Relaxed crystal structures

RbGeBr3 (R3c), relaxed in r2SCAN:
{"group": "R3c", "cell": {"a": 7.82, "c": 20.574}, "sites": [["Rb", "6a", 0, 0, 0], ["Ge", "6a", 0, 0, 0.2397], ["Br", "18b", 0.0158, 0.4575, 0.4691]]}

RbGeI3 (R3c), relaxed in r2SCAN:
{"group": "R3c", "cell": {"a": 8.363, "c": 21.972}, "sites": [["Rb", "6a", 0, 0, 0], ["Ge", "6a", 0, 0, 0.2415], ["I", "18b", 0.0074, 0.4493, 0.4696]]}

CsRbGe2Br6 (R3), relaxed in r2SCAN:
{"group": "R3", "cell": {"a": 7.893, "c": 20.272}, "sites": [["Rb", "3a", 0, 0, 0.002], ["Cs", "3a", 0, 0, 0.4894], ["Ge", "3a", 0, 0, 0.2499], ["Ge", "3a", 0, 0, 0.7485], ["Br", "9b", 0.0144, 0.4885, 0.4792], ["Br", "9b", 0.5268, 0.9824, 0.981]]}

RbNaGe2I6 (R3), relaxed in r2SCAN:
{"group": "R3", "cell": {"a": 8.077, "c": 22.673}, "sites": [["Rb", "3a", 0, 0, 0], ["Na", "3a", 0, 0, 0.5145], ["Ge", "3a", 0, 0, 0.2166], ["Ge", "3a", 0, 0, 0.7262], ["I", "9b", 0.022, 0.3814, 0.4518], ["I", "9b", 0.5733, -0.0028, 0.9442]]}

RbGeAsI6 (R3), relaxed in r2SCAN:
{"group": "R3", "cell": {"a": 8.173, "c": 22.566}, "sites": [["Rb", "3a", 0, 0, 0], ["Ge", "3a", 0, 0, 0.2523], ["As", "3a", 0, 0, 0.7508], ["I", "9b", 0.0125, 0.4484, 0.4716], ["I", "9b", 0.5492, 0.001, 0.9729]]}

RbGeIO6 (P312), relaxed in r2SCAN:
{"group": "P312", "cell": {"a": 5.035, "c": 6.431}, "sites": [["Rb", "1a", 0, 0, 0], ["Ge", "1d", "1/3", "2/3", 0.5], ["I", "1f", "2/3", "1/3", 0.5], ["O", "6l", 0.3835, 0.002, 0.3337]]}

RbLiGe2I6 (R3), relaxed in r2SCAN:
{"group": "R3", "cell": {"a": 7.885, "c": 22.927}, "sites": [["Rb", "3a", 0, 0, 0], ["Li", "3a", 0, 0, 0.5217], ["Ge", "3a", 0, 0, 0.2016], ["Ge", "3a", 0, 0, 0.7197], ["I", "9b", 0.0311, 0.3545, 0.4432], ["I", "9b", 0.5849, 0.0005, 0.9301]]}

RbKGe2I6 (R3), relaxed in r2SCAN:
{"group": "R3", "cell": {"a": 8.291, "c": 22.284}, "sites": [["Rb", "3a", 0, 0, 0], ["K", "3a", 0, 0, 0.5078], ["Ge", "3a", 0, 0, 0.2338], ["Ge", "3a", 0, 0, 0.7361], ["I", "9b", 0.0108, 0.4257, 0.4632], ["I", "9b", 0.5589, -0.0066, 0.9614]]}

RbKGe2I6 (P1), relaxed in r2SCAN:
{"group": "P1", "cell": {"a": 7.965, "b": 8.95, "c": 11.852, "alpha": 87.91, "beta": 89.73, "gamma": 89.85}, "sites": [["Rb", "1a", 0, 0, 0], ["Rb", "1a", 0.4947, 0.3241, 0.4998], ["K", "1a", 0.0773, 0.8194, 0.5048], ["K", "1a", 0.5752, 0.5088, 0.9978], ["Ge", "1a", 0.0144, 0.3698, 0.7347], ["Ge", "1a", 0.0317, 0.3687, 0.2356], ["Ge", "1a", 0.5425, 0.8709, 0.2371], ["Ge", "1a", 0.5651, 0.8721, 0.7336], ["I", "1a", 0.1356, 0.3937, 0.0114], ["I", "1a", 0.2003, 0.1104, 0.7045], ["I", "1a", 0.2099, 0.1116, 0.2963], ["I", "1a", 0.3473, 0.6265, 0.2974], ["I", "1a", 0.3667, 0.6224, 0.7064], ["I", "1a", 0.455, 0.8929, 0.0102], ["I", "1a", 0.6456, 0.9296, 0.5086], ["I", "1a", 0.7186, 0.2321, 0.7956], ["I", "1a", 0.7275, 0.2311, 0.2008], ["I", "1a", 0.8389, 0.7173, 0.2076], ["I", "1a", 0.8529, 0.7207, 0.7944], ["I", "1a", 0.9452, 0.4333, 0.5095]]}

RbKGe2I6 (P21), relaxed in r2SCAN:
{"group": "P2_1", "cell": {"a": 10.278, "b": 4.642, "c": 16.746, "beta": 90.01}, "sites": [["Rb", "2a", 0.4192, 0.25, 0.6712], ["K", "2a", 0.0711, 0.7729, 0.1711], ["Ge", "2a", 0.1577, 0.3255, 0.4332], ["Ge", "2a", 0.3359, 0.7043, 0.9403], ["I", "2a", 0.2836, 0.2838, 0.2842], ["I", "2a", 0.2008, 0.7471, 0.7931], ["I", "2a", 0.3324, 0.7332, 0.4988], ["I", "2a", 0.1649, 0.2977, 1.0088], ["I", "2a", 0.0232, 0.2466, 0.6148], ["I", "2a", 0.486, 0.7854, 0.1128]]}

RbNaGe2I6 (P1), relaxed in r2SCAN:
{"group": "P1", "cell": {"a": 7.77, "b": 8.834, "c": 11.733, "alpha": 88.08, "beta": 88.68, "gamma": 89.59}, "sites": [["Rb", "1a", 0, 0, 0], ["Rb", "1a", 0.4989, 0.3042, 0.4979], ["Na", "1a", 0.0934, 0.7971, 0.5218], ["Na", "1a", 0.6014, 0.511, 1.0057], ["Ge", "1a", 0.0197, 0.3644, 0.7379], ["Ge", "1a", 0.045, 0.3645, 0.236], ["Ge", "1a", 0.5447, 0.866, 0.2385], ["Ge", "1a", 0.5784, 0.8667, 0.7326], ["I", "1a", 0.1895, 0.3795, 0.0167], ["I", "1a", 0.192, 0.0889, 0.6966], ["I", "1a", 0.1961, 0.0913, 0.3069], ["I", "1a", 0.3442, 0.6311, 0.3218], ["I", "1a", 0.3707, 0.6234, 0.6933], ["I", "1a", 0.4413, 0.8563, 0.0141], ["I", "1a", 0.7039, 0.9224, 0.5119], ["I", "1a", 0.7105, 0.2389, 0.8077], ["I", "1a", 0.7256, 0.2418, 0.1883], ["I", "1a", 0.8432, 0.7026, 0.1993], ["I", "1a", 0.8567, 0.7013, 0.811], ["I", "1a", 0.9436, 0.4423, 0.515]]}

RbNaGe2I6 (P21), relaxed in r2SCAN:
{"group": "P2_1", "cell": {"a": 10.219, "b": 4.493, "c": 16.613, "beta": 89.1}, "sites": [["Rb", "2a", 0.4047, 0.25, 0.6762], ["Na", "2a", 0.07, 0.7542, 0.1874], ["Ge", "2a", 0.1599, 0.3038, 0.4318], ["Ge", "2a", 0.3203, 0.732, 0.9541], ["I", "2a", 0.283, 0.278, 0.2805], ["I", "2a", 0.1738, 0.7463, 0.8062], ["I", "2a", 0.3344, 0.7437, 0.4959], ["I", "2a", 0.1611, 0.3183, 0.0361], ["I", "2a", 0.0247, 0.2505, 0.6167], ["I", "2a", 0.5029, 0.8035, 0.1092]]}
